Relaxed surfaces of Sb2AsSe2 (C2/m)

Miller indices refer to the conventional cell with roughly a = 11.3 Å, b = 4.1 Å, c = 12.9 Å, beta = 114.0°. A slab's termination, or an adsorbate's site, needn't be the most stable one. Unless it was free, the lattice is the bulk crystal's, which may come from another functional.

A (20-1) slab (6 As, 12 Sb and 12 Se atoms), relaxed in r2SCAN+rVV10:
30
Lattice="4.0351 0 0 2.0176 11.8311 0 0 0 28.3301" pbc="T T F"
Sb 2.017 1.958 7.23
Se 4.035 5.002 7.261
Sb 2.017 7.137 7.324
As 4.035 0.157 7.425
Se 4.035 9.129 7.507
Se 2.017 2.73 9.696
Sb 4.035 4.736 9.809
As 2.018 11.65 9.834
Se 2.018 6.863 9.87
Sb 4.035 9.847 10.031
Sb 4.035 1.832 12.705
Se 2.017 4.897 12.848
Sb 4.035 7.044 12.933
As 2.017 0.04 12.954
Se 2.018 9.025 13.106
Se 4.035 2.586 15.225
Sb 2.018 4.567 15.397
As 4.035 11.571 15.376
Se 4.036 6.715 15.482
Sb 2.018 9.779 15.625
Sb 2.017 1.764 18.299
Se 4.035 4.748 18.46
Sb 2.018 6.875 18.521
As 2.017 11.793 18.497
Se 4.036 8.882 18.634
Se 2.018 2.482 20.823
As 2.018 11.454 20.905
Sb 4.035 4.474 21.006
Se 2.018 6.609 21.069
Sb 4.035 9.653 21.1
